Relaxed point defects in Sn5O6 (P21/c)

Each is one defect in a periodic cell, named by the atoms that it adds and removes. Nearby atoms may have rearranged, and its site needn't be the most stable one. Unless it was free, the lattice is the bulk crystal's, which may come from another functional.

One interstitial O atom (O49Sn40, charge -2), loosely relaxed in r2SCAN+rVV10:
89
Lattice="0.2077 9.6902 -5.7676 0.2077 -9.6902 -5.7676 -13.5361 0 -0.0328" pbc="T T T"
O -7.19 0.993 -10.714
O -0.432 -1.434 -10.359
Sn -5.291 0.18 -10.226
O -12.397 0.975 -9.939
Sn -7.778 -2.485 -9.653
Sn -10.541 -0.005 -9.627
O -5.877 -1.58 -9.324
Sn -7.877 2.412 -9.318
O -5.931 3.392 -9.298
O -1.557 -3.299 -8.893
O -1.527 1.536 -8.896
Sn 0.308 -2.404 -8.694
Sn -13.197 2.459 -8.737
O -11.309 3.307 -8.551
O -11.361 -1.535 -8.482
O -6.312 1.034 -8.096
O -7.095 -3.371 -7.903
Sn -2.399 -4.848 -7.8
Sn -2.393 0.025 -7.781
Sn -2.376 4.905 -7.796
Sn -4.925 2.528 -7.668
Sn -5.2 -2.58 -7.59
O -0.545 -5.788 -7.47
O -0.534 -0.944 -7.478
O -0.531 3.905 -7.485
O -12.481 1.479 -7.068
O -12.511 6.334 -7.055
O -12.533 -3.361 -7.042
Sn -7.63 -0.038 -6.897
Sn -10.594 2.434 -6.757
Sn -7.907 4.804 -6.815
Sn -10.633 7.265 -6.759
Sn -10.592 -7.229 -6.701
Sn -7.996 -5.026 -6.736
Sn -10.67 -2.446 -6.689
O -6.023 -5.818 -6.434
O -6.043 3.79 -6.442
O -5.944 -1.153 -6.297
O -1.688 -8.81 -6.007
O -1.701 -3.949 -6.017
O -1.648 0.922 -6.013
O -1.66 5.766 -6.01
Sn 0.181 -4.821 -5.785
Sn -13.319 0.036 -5.848
Sn 0.209 4.872 -5.808
O -11.525 -5.71 -5.646
O -11.461 -0.857 -5.616
O -11.477 3.972 -5.646
O -11.491 8.785 -5.62
O -7.149 -3.862 -5.118
O -7.06 0.918 -5.101
O -7.133 5.721 -5.06
O -8.966 -6.054 -4.977
Sn -2.511 -7.275 -4.879
Sn -2.501 -2.382 -4.924
Sn -2.49 2.448 -4.894
Sn -2.507 7.305 -4.885
Sn -5.251 4.803 -4.772
Sn -5.332 -4.823 -4.723
Sn -5.201 -0.041 -4.686
O -0.665 -6.283 -4.585
O -0.642 -1.416 -4.612
O -0.64 3.421 -4.585
O -12.621 -3.845 -4.189
O -12.603 0.998 -4.166
O -12.587 5.835 -4.168
Sn -10.586 -4.862 -3.927
Sn -7.95 -2.398 -3.918
Sn -7.928 2.425 -3.939
Sn -10.717 4.851 -3.87
Sn -10.733 0.057 -3.84
O -6.028 3.315 -3.573
O -6.068 -1.453 -3.464
O -1.773 -3.251 -3.143
O -1.767 1.554 -3.123
Sn -13.416 -2.402 -2.986
Sn 0.106 2.452 -2.905
O -11.577 -1.48 -2.738
O -11.579 3.345 -2.746
O -7.261 -3.36 -2.157
O -7.257 1.491 -2.168
Sn -2.6 -0.001 -2.026
Sn -5.374 2.385 -1.799
Sn -5.452 -2.338 -1.664
O -0.742 -0.956 -1.722
O -12.73 1.482 -1.274
Sn -8.187 0.067 -0.97
O -6.32 -0.835 -0.558
Sn -0.003 0.017 -0.051

One interstitial O atom (O49Sn40, charge +1, atomic moments summing to 0.8 μB), loosely relaxed in r2SCAN+rVV10:
89
Lattice="0.2077 9.6902 -5.7676 0.2077 -9.6902 -5.7676 -13.5361 0 -0.0328" pbc="T T T"
Sn -13.119 -0.031 -11.541
O -6.905 0.863 -10.745
Sn -5.01 -0.034 -10.53
O -0.427 -1.461 -10.303
O -12.322 1.021 -9.951
Sn -7.708 -2.398 -9.731
Sn -7.834 2.371 -9.669
Sn -10.502 -0.01 -9.543
O -5.798 -1.56 -9.387
O -5.934 3.33 -9.383
O -1.543 -3.343 -8.874
O -1.519 1.502 -8.884
Sn -13.213 2.416 -8.686
Sn 0.312 -2.448 -8.641
O -11.369 -1.558 -8.452
O -11.355 3.313 -8.447
O -7.084 -3.314 -7.94
O -7.057 1.469 -7.914
Sn -2.366 -4.893 -7.779
Sn -2.374 -0.032 -7.779
Sn -2.38 4.828 -7.771
Sn -5.164 2.385 -7.672
Sn -5.141 -2.478 -7.612
O -0.474 -5.826 -7.428
O -0.529 -0.998 -7.434
O -0.519 3.872 -7.45
O -12.498 -3.404 -6.987
O -12.487 1.428 -7.029
O -12.454 6.294 -7.016
Sn -7.917 -4.84 -6.828
Sn -7.84 -0.064 -6.782
Sn -7.837 4.8 -6.804
Sn -10.855 -7.139 -6.703
Sn -10.64 -2.428 -6.672
Sn -10.632 2.383 -6.685
Sn -10.614 7.305 -6.721
O -6.021 -5.736 -6.491
O -5.92 -0.927 -6.495
O -5.961 3.874 -6.479
O -1.619 -8.78 -5.996
O -9.36 -8.111 -6.014
O -1.694 -3.97 -5.99
O -1.662 0.872 -6
O -1.643 5.741 -6.01
Sn 0.2 -0.013 -5.776
Sn -13.325 4.844 -5.813
Sn 0.165 -4.802 -5.729
O -11.46 -0.877 -5.566
O -11.471 3.93 -5.576
O -11.455 8.785 -5.554
O -11.461 -5.688 -5.531
O -7.239 -3.92 -5.066
O -7.124 5.731 -5.057
O -7.139 0.864 -5.03
Sn -2.484 -7.274 -4.862
Sn -2.502 -2.409 -4.874
Sn -2.516 2.408 -4.909
Sn -2.489 7.249 -4.871
Sn -5.338 -4.816 -4.718
Sn -5.226 -0.016 -4.728
Sn -5.221 4.817 -4.745
O -0.624 -6.295 -4.555
O -0.633 -1.462 -4.556
O -0.661 3.402 -4.573
O -12.591 -3.869 -4.103
O -12.605 0.986 -4.145
O -12.59 5.794 -4.125
Sn -7.977 -2.401 -3.871
Sn -7.945 2.422 -3.949
Sn -10.71 4.89 -3.874
Sn -10.752 0.025 -3.799
Sn -10.738 -4.799 -3.706
O -6.046 -1.555 -3.621
O -6.05 3.312 -3.595
O -1.764 -3.315 -3.108
O -1.784 1.537 -3.112
Sn 0.09 -2.415 -2.871
Sn 0.067 2.421 -2.932
O -11.588 -1.51 -2.699
O -11.526 3.294 -2.736
O -7.208 -3.404 -2.191
O -7.274 1.496 -2.176
Sn -2.594 -0.001 -1.976
Sn -5.351 -2.429 -1.839
Sn -5.379 2.416 -1.817
O -0.731 -0.964 -1.66
O -12.673 1.414 -1.289
Sn -8.137 0.096 -0.968
O -6.218 -0.922 -0.725

One interstitial O atom (O49Sn40, charge +3, atomic moments summing to 0.7 μB), loosely relaxed in r2SCAN+rVV10:
89
Lattice="0.2077 9.6902 -5.7676 0.2077 -9.6902 -5.7676 -13.5361 0 -0.0328" pbc="T T T"
O -7.172 0.848 -10.862
Sn -5.171 0.088 -10.536
O -13.001 1.368 -10.402
O -0.352 -1.421 -10.341
Sn -7.73 -2.536 -9.708
Sn -7.968 2.288 -9.686
Sn -9.967 -0.714 -9.563
O -5.998 -1.51 -9.419
O -9.738 1.202 -9.399
O -6.063 3.301 -9.439
O -1.661 1.701 -8.967
O -1.526 -3.321 -8.895
Sn 0.299 -2.383 -8.635
Sn 0.21 2.504 -8.5
O -11.322 -1.509 -8.355
O -11.495 3.408 -8.389
O -7.17 -3.327 -7.945
O -7.177 1.526 -7.943
Sn -2.461 -4.775 -7.764
Sn -2.419 0.105 -7.85
Sn -2.426 4.867 -7.761
Sn -5.242 2.407 -7.707
Sn -5.231 -2.399 -7.631
O -0.56 -0.927 -7.485
O -0.644 3.831 -7.231
O -12.474 1.376 -7.096
O -0.735 -6.21 -6.977
O -12.524 -3.415 -7.041
Sn -7.901 4.792 -6.956
O -12.53 6.328 -7.002
Sn -10.598 7.115 -6.863
Sn -7.943 -4.88 -6.773
Sn -7.966 -0.002 -6.805
Sn -10.691 -7.264 -6.657
Sn -10.669 2.41 -6.706
O -6.031 -5.75 -6.564
O -6.018 3.941 -6.55
Sn -10.693 -2.477 -6.523
O -6.062 -0.885 -6.53
O -2.354 -8.913 -6.116
O -1.659 -3.844 -6.064
O -1.651 0.992 -6.073
O -1.681 5.821 -5.997
Sn -13.078 9.455 -5.894
Sn 0.158 0.012 -5.792
Sn 0.162 -4.71 -5.694
Sn 0.154 4.91 -5.683
O -11.615 -5.78 -5.535
O -11.532 -0.899 -5.522
O -11.545 3.94 -5.531
O -11.244 8.682 -5.506
Sn -1.447 -7.473 -5.241
O -7.263 5.75 -5.15
O -7.124 -3.874 -5.117
O -7.277 0.909 -5.074
Sn -2.544 -2.379 -4.868
Sn -2.505 2.489 -4.904
Sn -2.491 7.342 -4.883
Sn -5.326 -4.917 -4.775
Sn -5.329 0.067 -4.785
Sn -5.286 4.82 -4.805
O -0.697 -1.397 -4.545
O -0.796 -5.87 -4.254
O -0.737 3.561 -4.349
O -12.473 -3.723 -4.162
O -12.631 1.053 -4.208
O -12.552 5.915 -4.122
Sn -7.979 -2.392 -3.955
Sn -8.086 2.462 -3.967
Sn -10.747 -4.939 -3.835
Sn -10.808 0.074 -3.787
Sn -10.783 4.817 -3.788
O -6.172 3.349 -3.677
O -6.119 -1.454 -3.63
O -1.759 -3.309 -3.132
O -1.797 1.509 -3.15
Sn 0.066 -2.397 -2.894
Sn 0.047 2.381 -2.868
O -11.658 -1.43 -2.61
O -11.716 3.395 -2.597
O -7.262 -3.339 -2.232
Sn -2.679 -0.097 -2.205
O -7.371 1.552 -2.206
Sn -5.378 -2.385 -1.89
Sn -5.445 2.409 -1.94
O -0.813 -0.975 -1.64
O -12.621 1.253 -1.384
Sn -8.14 -0.035 -1.169
O -6.234 -0.872 -0.756

One interstitial O atom (O49Sn40, charge -1, atomic moments summing to 0.7 μB), relaxed in r2SCAN+rVV10:
89
Lattice="0.2077 9.6902 -5.7676 0.2077 -9.6902 -5.7676 -13.5361 0 -0.0328" pbc="T T T"
O -7.047 0.944 -10.783
O -0.421 -1.446 -10.351
Sn -5.138 0.041 -10.427
O -12.38 0.965 -9.925
Sn -7.797 -2.468 -9.667
Sn -10.529 -0.009 -9.622
Sn -7.804 2.32 -9.469
O -5.891 -1.541 -9.356
O -5.987 3.389 -9.293
O -1.562 -3.291 -8.881
O -1.526 1.536 -8.887
Sn 0.312 -2.408 -8.677
Sn -13.192 2.448 -8.726
O -11.349 -1.532 -8.478
O -11.306 3.302 -8.537
O -7.078 -3.375 -7.946
O -6.733 1.294 -7.92
Sn -2.398 -4.842 -7.782
Sn -2.378 0.011 -7.78
Sn -2.369 4.865 -7.79
Sn -5.014 2.483 -7.651
Sn -5.205 -2.522 -7.603
O -0.543 -5.785 -7.464
O -0.521 -0.944 -7.468
O -0.514 3.897 -7.476
O -12.52 -3.365 -7.031
O -12.479 1.479 -7.044
O -12.517 6.328 -7.035
Sn -7.836 4.811 -6.863
Sn -7.797 -0.061 -6.776
Sn -10.619 -7.25 -6.699
Sn -7.992 -4.956 -6.727
Sn -10.665 -2.438 -6.677
Sn -10.607 2.435 -6.743
Sn -10.64 7.239 -6.745
O -5.953 3.886 -6.458
O -6.051 -5.815 -6.432
O -5.964 -1.029 -6.393
O -1.682 -8.819 -5.999
O -1.691 -3.952 -6.001
O -1.655 0.914 -6.008
O -1.666 5.737 -5.999
Sn 0.191 -4.826 -5.778
Sn -13.325 0.03 -5.828
Sn -13.323 4.861 -5.827
O -11.504 -5.71 -5.63
O -11.467 -0.86 -5.597
O -11.454 3.98 -5.632
O -11.471 8.786 -5.615
O -7.11 -3.809 -5.149
O -7.178 5.726 -5.077
O -7.13 0.885 -5.023
Sn -2.492 -7.272 -4.879
O -8.904 -6.044 -4.94
Sn -2.5 -2.394 -4.904
Sn -2.483 2.455 -4.898
Sn -2.49 7.291 -4.889
Sn -5.327 -4.838 -4.729
Sn -5.212 0 -4.726
Sn -5.275 4.852 -4.72
O -0.646 -6.296 -4.583
O -0.648 -1.424 -4.593
O -0.627 3.405 -4.585
O -12.623 -3.857 -4.169
O -12.597 5.825 -4.151
O -12.613 0.987 -4.143
Sn -10.614 -4.846 -3.896
Sn -7.937 -2.38 -3.923
Sn -7.975 2.433 -3.923
Sn -10.752 0.044 -3.815
Sn -10.732 4.858 -3.836
O -6.065 3.318 -3.588
O -6.031 -1.468 -3.54
O -1.78 -3.272 -3.124
O -1.777 1.564 -3.116
Sn -13.426 -2.414 -2.969
Sn 0.096 2.448 -2.895
O -11.578 -1.503 -2.72
O -11.581 3.33 -2.733
O -7.206 -3.348 -2.191
O -7.288 1.509 -2.159
Sn -2.589 -0.001 -2.025
Sn -5.351 -2.383 -1.787
Sn -5.397 2.403 -1.816
O -0.739 -0.96 -1.711
O -12.737 1.48 -1.257
Sn -8.141 0.018 -1.018
O -6.225 -0.875 -0.671
Sn 0.001 0.005 -0.037

Sn in place of one O atom (O47Sn41, charge +2), loosely relaxed in r2SCAN+rVV10:
88
Lattice="0.2077 9.6902 -5.7676 0.2077 -9.6902 -5.7676 -13.5361 0 -0.0328" pbc="T T T"
O -6.98 0.909 -10.756
Sn -4.988 0.109 -10.545
O -0.417 -1.47 -10.332
O -12.426 0.958 -9.881
Sn -7.642 -2.291 -9.72
Sn -10.679 -0.059 -9.531
O -5.726 -1.441 -9.422
O -5.848 3.458 -9.414
O -1.584 -3.321 -8.889
O -1.61 1.527 -8.885
Sn 0.277 -2.467 -8.658
Sn 0.224 2.422 -8.651
O -11.477 3.337 -8.467
O -11.365 -1.609 -8.449
Sn -8.501 1.307 -8.14
Sn -2.401 -4.873 -7.783
O -7.05 -2.96 -7.797
Sn -2.368 -0.055 -7.788
Sn -4.995 -2.321 -7.661
Sn -4.889 2.696 -7.728
Sn -2.425 4.866 -7.748
O -0.517 -0.983 -7.457
O -0.549 -5.834 -7.444
O -0.614 3.855 -7.42
O -12.546 -3.418 -7.012
O -12.528 1.431 -7.021
O -12.507 6.269 -7.006
Sn -7.819 -4.682 -6.901
Sn -10.686 -7.295 -6.687
Sn -10.768 2.459 -6.737
Sn -7.824 4.862 -6.708
Sn -10.643 7.236 -6.69
Sn -10.705 -2.515 -6.617
O -5.881 -5.589 -6.529
O -5.744 -0.808 -6.47
O -5.915 3.927 -6.469
Sn -7.826 -0.706 -6.237
O -1.684 -8.809 -5.996
O -1.692 -3.976 -5.998
O -1.674 0.846 -6.007
O -1.701 5.739 -5.996
Sn 0.168 -4.865 -5.764
Sn 0.184 -0.033 -5.754
Sn 0.163 4.84 -5.764
O -11.491 -5.74 -5.583
O -11.471 -0.888 -5.586
O -11.479 3.924 -5.572
O -11.447 8.822 -5.56
O -7.15 -3.864 -5.03
O -7.084 0.856 -4.959
Sn -2.525 -7.258 -4.916
Sn -2.501 -2.423 -4.892
Sn -2.495 2.395 -4.906
O -7.084 5.752 -4.937
Sn -2.51 7.297 -4.884
Sn -5.217 -4.651 -4.769
Sn -5.168 4.852 -4.709
Sn -7.856 -6.81 -4.623
O -0.668 -6.307 -4.558
Sn -5.153 0.059 -4.632
O -0.653 3.377 -4.57
O -0.643 -1.481 -4.549
O -12.594 -3.864 -4.145
O -12.607 0.969 -4.14
O -12.614 5.784 -4.135
Sn -7.917 2.431 -3.917
Sn -10.771 -4.853 -3.808
Sn -8.01 -2.45 -3.771
Sn -10.772 -0.009 -3.785
Sn -10.745 4.851 -3.782
O -6.06 -1.506 -3.575
O -6.012 3.334 -3.605
O -1.782 -3.353 -3.119
O -1.783 1.522 -3.125
Sn 0.081 -2.444 -2.876
Sn 0.079 2.415 -2.892
O -11.606 -1.533 -2.664
O -11.579 3.289 -2.697
O -7.157 -3.357 -2.069
O -7.27 1.642 -2.065
Sn -2.618 -0.012 -2.007
Sn -5.284 -2.389 -1.838
Sn -5.313 2.487 -1.825
O -0.772 -0.999 -1.669
O -12.729 1.429 -1.25
Sn -8.029 -0.004 -1.068
O -6.118 -0.852 -0.731
Sn -0.036 -0.014 -0.015

Sn in place of one O atom (O47Sn41, charge +4), relaxed in r2SCAN+rVV10:
88
Lattice="0.2077 9.6902 -5.7676 0.2077 -9.6902 -5.7676 -13.5361 0 -0.0328" pbc="T T T"
O -6.727 0.922 -10.881
Sn -4.823 -0.041 -10.581
O -0.447 -1.477 -10.355
Sn -7.636 -2.284 -9.903
O -12.401 0.932 -9.905
Sn -10.566 -0.027 -9.557
O -5.746 -1.459 -9.38
O -5.77 3.532 -9.301
O -1.598 -3.322 -8.896
O -1.581 1.502 -8.883
Sn 0.271 -2.446 -8.684
Sn 0.288 2.378 -8.689
O -11.369 -1.603 -8.461
O -11.36 3.277 -8.472
Sn -2.381 -4.883 -7.763
O -7.209 -2.986 -7.833
Sn -2.362 -0.052 -7.784
Sn -2.31 4.822 -7.822
Sn -4.907 -2.307 -7.67
Sn -4.636 2.795 -7.704
O -0.53 -0.99 -7.452
O -0.526 3.83 -7.455
O -0.549 -5.852 -7.436
Sn -7.96 1.696 -7.159
O -12.552 -3.441 -7.031
O -12.503 1.416 -7.023
O -12.493 6.258 -7.025
Sn -8.047 -4.71 -6.871
Sn -7.953 -1.264 -6.774
Sn -7.62 4.813 -6.807
Sn -10.658 -7.298 -6.715
Sn -10.786 -2.489 -6.656
Sn -10.777 2.429 -6.684
Sn -10.646 7.22 -6.682
O -5.677 4.069 -6.458
O -5.941 -0.976 -6.427
O -6.329 -6.002 -6.251
O -1.647 -8.814 -6.026
O -1.676 -3.978 -5.993
O -1.684 0.847 -6.004
O -1.697 5.68 -6.031
Sn 0.177 -4.887 -5.76
Sn 0.18 -0.028 -5.756
Sn 0.189 4.831 -5.776
O -11.472 -5.76 -5.582
O -11.47 -0.892 -5.58
O -11.449 3.956 -5.574
O -11.451 8.772 -5.572
O -7.276 1.255 -5.234
O -7.212 -3.827 -5.125
O -7.082 5.722 -5.012
Sn -2.499 -7.299 -4.92
Sn -5.264 -4.711 -4.873
Sn -2.473 -2.412 -4.906
Sn -2.461 2.421 -4.906
Sn -2.492 7.246 -4.926
Sn -5.412 0.184 -4.737
O -0.627 -1.482 -4.559
O -0.626 3.371 -4.581
Sn -5.138 4.888 -4.582
Sn -7.662 -6.957 -4.544
O -0.662 -6.315 -4.548
O -12.57 -3.881 -4.153
O -12.598 0.973 -4.153
O -12.628 5.795 -4.146
Sn -10.756 -4.862 -3.826
Sn -8.039 -2.419 -3.843
Sn -10.773 0.008 -3.778
Sn -10.773 4.891 -3.769
Sn -8.029 2.532 -3.73
O -6.23 -1.358 -3.593
O -6.13 3.475 -3.435
O -1.749 -3.348 -3.142
O -1.774 1.531 -3.136
Sn -13.42 -2.443 -2.924
Sn 0.095 2.413 -2.891
O -11.559 -1.559 -2.691
O -11.581 3.312 -2.702
O -7.132 1.354 -2.269
O -7.196 -3.336 -2.19
Sn -5.24 -2.365 -2.017
Sn -2.573 -0.016 -2.027
Sn -5.361 2.425 -1.782
O -0.745 -1.002 -1.693
O -12.684 1.412 -1.271
Sn -7.952 -0.102 -1.048
O -6.075 -1.031 -0.699
Sn -13.534 -0.034 -0.059

Sn in place of one O atom (O47Sn41, charge -2), loosely relaxed in r2SCAN+rVV10:
88
Lattice="0.2077 9.6902 -5.7676 0.2077 -9.6902 -5.7676 -13.5361 0 -0.0328" pbc="T T T"
O -6.951 0.844 -10.886
Sn -5.023 0.015 -10.556
O -0.48 -1.44 -10.345
O -12.512 0.991 -9.861
Sn -7.763 -2.361 -9.663
Sn -7.656 2.417 -9.701
Sn -10.6 0.15 -9.615
O -5.836 -1.468 -9.381
O -5.69 3.245 -9.41
O -1.614 -3.258 -8.869
O -1.651 1.593 -8.84
Sn 0.258 -2.354 -8.655
O -11.424 -1.428 -8.581
Sn 0.242 2.461 -8.626
O -11.415 3.268 -8.365
O -7.012 -3.253 -7.906
O -6.934 1.503 -7.938
Sn -2.478 0.037 -7.756
Sn -2.421 4.853 -7.755
Sn -2.36 -4.831 -7.737
Sn -5.104 -2.373 -7.63
Sn -5.066 2.421 -7.584
O -0.547 -5.798 -7.528
O -0.631 -0.914 -7.459
O -0.555 3.943 -7.432
Sn -7.634 -5.029 -7.038
O -12.547 -3.202 -7.02
O -12.62 1.475 -6.965
O -12.599 6.419 -6.888
Sn -10.607 -2.342 -6.81
Sn -7.87 0.04 -6.81
Sn -7.872 4.79 -6.726
Sn -10.753 2.372 -6.587
Sn -10.667 7.291 -6.64
O -5.68 -5.814 -6.532
O -5.96 -0.892 -6.482
O -5.909 3.973 -6.5
O -1.751 -8.792 -5.98
O -1.575 -3.989 -5.974
O -1.755 0.878 -5.967
O -1.735 5.733 -5.956
Sn 0.12 -9.653 -5.759
Sn -10.428 -5.426 -5.774
Sn -13.173 -4.881 -5.83
Sn 0.136 -0.024 -5.759
Sn 0.158 4.886 -5.732
O -11.54 -0.901 -5.621
O -11.495 4.035 -5.581
O -11.496 8.974 -5.648
O -7.085 -4.144 -5.138
O -7.147 0.931 -5.045
O -7.114 5.8 -5.033
Sn -2.515 -7.208 -4.884
Sn -2.494 -2.473 -4.913
Sn -2.551 2.433 -4.873
Sn -2.548 7.296 -4.874
Sn -5.135 -4.883 -4.753
Sn -5.298 -0.034 -4.694
Sn -5.21 4.891 -4.738
O -0.682 3.366 -4.61
O -0.681 -6.281 -4.538
O -0.703 -1.437 -4.528
O -12.631 0.931 -4.135
O -12.674 5.8 -4.061
O -12.655 -3.856 -3.963
Sn -8.004 -2.633 -4.047
Sn -10.725 -0.035 -3.852
Sn -7.932 2.448 -3.844
O -6.141 -1.613 -3.656
Sn -10.807 4.846 -3.723
O -5.99 3.33 -3.641
Sn -10.819 -4.576 -3.206
O -1.844 -3.266 -3.065
O -1.818 1.513 -3.125
Sn 0.047 2.409 -2.925
Sn 0.042 -2.373 -2.836
O -11.587 3.155 -2.85
O -11.621 -1.477 -2.653
O -7.292 -3.45 -2.215
O -7.084 1.426 -2.209
Sn -2.673 -0.009 -2.002
Sn -5.389 -2.54 -1.923
Sn -5.178 2.364 -1.949
O -0.824 -0.945 -1.653
O -12.837 1.474 -1.251
Sn -10.764 1.827 -1.311
Sn -7.991 -0.117 -1.155
O -6.092 -0.988 -0.755

Sn in place of one O atom (O47Sn41, charge +3, atomic moments summing to 0.7 μB), relaxed in r2SCAN+rVV10:
88
Lattice="0.2077 9.6902 -5.7676 0.2077 -9.6902 -5.7676 -13.5361 0 -0.0328" pbc="T T T"
O -6.883 0.958 -10.808
Sn -4.93 0.058 -10.537
O -0.422 -1.468 -10.332
O -12.411 0.966 -9.888
Sn -7.673 -2.3 -9.737
Sn -10.674 -0.055 -9.545
O -5.78 -1.416 -9.38
O -5.826 3.538 -9.345
O -1.585 -3.326 -8.887
O -1.589 1.536 -8.884
Sn 0.274 -2.462 -8.657
Sn 0.249 2.434 -8.66
O -11.362 -1.594 -8.451
O -11.426 3.338 -8.484
Sn -8.495 1.36 -8.181
O -7.05 -3.084 -7.864
Sn -2.4 -4.875 -7.766
Sn -2.36 -0.041 -7.79
Sn -2.397 4.869 -7.765
Sn -5.017 -2.357 -7.672
Sn -4.828 2.74 -7.693
O -0.512 -0.978 -7.455
O -0.544 -5.823 -7.446
O -0.585 3.87 -7.433
O -12.519 -3.412 -7.016
O -12.512 1.445 -7.027
O -12.512 6.281 -7.004
Sn -8.007 -4.597 -6.87
Sn -10.681 -7.292 -6.69
Sn -10.758 2.468 -6.731
Sn -7.803 4.839 -6.739
Sn -10.649 7.228 -6.685
Sn -10.707 -2.477 -6.63
O -5.806 -0.913 -6.425
O -5.887 3.947 -6.433
O -6.19 -5.887 -6.31
Sn -7.85 -0.645 -6.244
O -1.682 -8.805 -5.998
O -1.674 -3.959 -6.001
O -1.669 0.86 -6.007
O -1.707 5.73 -5.999
Sn 0.178 -4.859 -5.767
Sn 0.189 -0.015 -5.76
Sn 0.167 4.848 -5.762
O -11.476 -5.728 -5.588
O -11.461 -0.87 -5.585
O -11.465 3.942 -5.576
O -11.445 8.823 -5.564
O -7.169 -3.844 -5.056
O -7.086 0.853 -4.986
O -7.108 5.776 -4.981
Sn -2.514 -7.258 -4.91
Sn -2.477 -2.401 -4.905
Sn -2.485 2.413 -4.906
Sn -2.509 7.288 -4.881
Sn -5.219 -4.665 -4.826
Sn -7.69 -6.774 -4.722
O -0.657 -6.302 -4.564
O -0.629 -1.467 -4.554
Sn -5.137 0.034 -4.647
O -0.642 3.383 -4.573
Sn -5.211 4.863 -4.646
O -12.592 -3.858 -4.147
O -12.606 0.977 -4.139
O -12.605 5.795 -4.135
Sn -7.97 2.397 -3.921
Sn -10.764 -4.823 -3.824
Sn -7.954 -2.419 -3.774
Sn -10.781 0.007 -3.769
Sn -10.75 4.854 -3.778
O -6.023 -1.515 -3.562
O -6.113 3.378 -3.528
O -1.779 -3.334 -3.124
O -1.788 1.538 -3.122
Sn 0.087 -2.434 -2.879
Sn 0.079 2.421 -2.889
O -11.591 -1.54 -2.67
O -11.576 3.291 -2.699
O -7.165 -3.351 -2.092
O -7.297 1.515 -2.134
Sn -2.606 -0.007 -2.01
Sn -5.261 -2.414 -1.824
Sn -5.4 2.419 -1.814
O -0.762 -0.986 -1.677
O -12.723 1.434 -1.249
Sn -8.027 -0.064 -1.03
O -6.108 -0.902 -0.706
Sn -0.035 -0.01 -0.016

Sn in place of one O atom (O47Sn41, charge +1, atomic moments summing to 0.6 μB), loosely relaxed in r2SCAN+rVV10:
88
Lattice="0.2077 9.6902 -5.7676 0.2077 -9.6902 -5.7676 -13.5361 0 -0.0328" pbc="T T T"
O -7.003 0.918 -10.723
Sn -4.999 0.126 -10.531
O -0.446 -1.447 -10.326
O -12.39 0.959 -9.896
Sn -7.618 -2.305 -9.732
Sn -10.593 -0.058 -9.607
O -5.858 3.438 -9.477
O -5.713 -1.435 -9.41
O -1.581 -3.308 -8.882
O -1.576 1.527 -8.89
Sn 0.278 -2.432 -8.661
Sn 0.268 2.415 -8.653
O -11.367 -1.568 -8.459
O -11.422 3.305 -8.441
Sn -8.374 1.391 -8.086
Sn -2.392 -4.866 -7.785
O -7.033 -2.951 -7.793
Sn -2.383 -0.017 -7.785
Sn -2.427 4.831 -7.763
Sn -4.969 -2.333 -7.66
Sn -5.316 2.374 -7.734
O -0.536 -0.971 -7.453
O -0.543 -5.824 -7.444
O -0.576 3.855 -7.43
O -12.547 -3.399 -7.014
O -12.523 1.433 -7.012
O -12.51 6.275 -7.022
Sn -7.81 -4.669 -6.905
Sn -10.687 -7.287 -6.702
Sn -10.733 2.422 -6.669
Sn -7.844 4.873 -6.687
Sn -10.657 7.238 -6.714
Sn -10.703 -2.487 -6.65
O -5.875 -5.578 -6.541
O -5.976 3.87 -6.476
O -5.718 -0.85 -6.43
Sn -7.806 -0.717 -6.241
O -1.686 -8.788 -5.992
O -1.691 -3.977 -5.994
O -1.678 0.859 -5.999
O -1.688 5.742 -6
Sn 0.177 -4.855 -5.764
Sn 0.183 -0.023 -5.76
Sn 0.164 4.847 -5.771
O -11.483 -5.736 -5.584
O -11.47 -0.879 -5.593
O -11.487 3.966 -5.579
O -11.501 8.779 -5.601
O -7.147 -3.876 -5.021
O -7.069 0.853 -4.953
Sn -2.514 -7.234 -4.889
Sn -2.498 -2.421 -4.885
Sn -2.506 2.41 -4.907
O -7.038 5.74 -4.933
Sn -2.514 7.284 -4.89
Sn -5.198 -4.667 -4.754
Sn -5.129 4.793 -4.772
Sn -7.878 -6.782 -4.652
O -0.642 -6.306 -4.558
O -0.637 -1.475 -4.56
Sn -5.144 0.045 -4.604
O -0.656 3.383 -4.57
O -12.593 -3.87 -4.137
O -12.607 0.973 -4.141
O -12.632 5.808 -4.133
Sn -7.901 2.434 -3.907
Sn -10.77 -4.867 -3.791
Sn -8.013 -2.454 -3.77
Sn -10.766 -0.003 -3.797
Sn -10.768 4.875 -3.796
O -6.07 -1.504 -3.551
O -5.979 3.311 -3.612
O -1.781 -3.336 -3.119
O -1.787 1.531 -3.122
Sn 0.072 -2.437 -2.879
Sn 0.075 2.421 -2.897
O -11.61 -1.533 -2.693
O -11.588 3.305 -2.708
O -7.167 -3.356 -2.059
Sn -2.621 0.003 -1.996
O -7.262 1.645 -2.046
Sn -5.295 -2.386 -1.812
Sn -5.303 2.49 -1.815
O -0.776 -0.981 -1.674
O -12.732 1.441 -1.256
Sn -8.049 0.012 -1.04
O -6.142 -0.844 -0.708
Sn -0.041 -0.002 -0.011
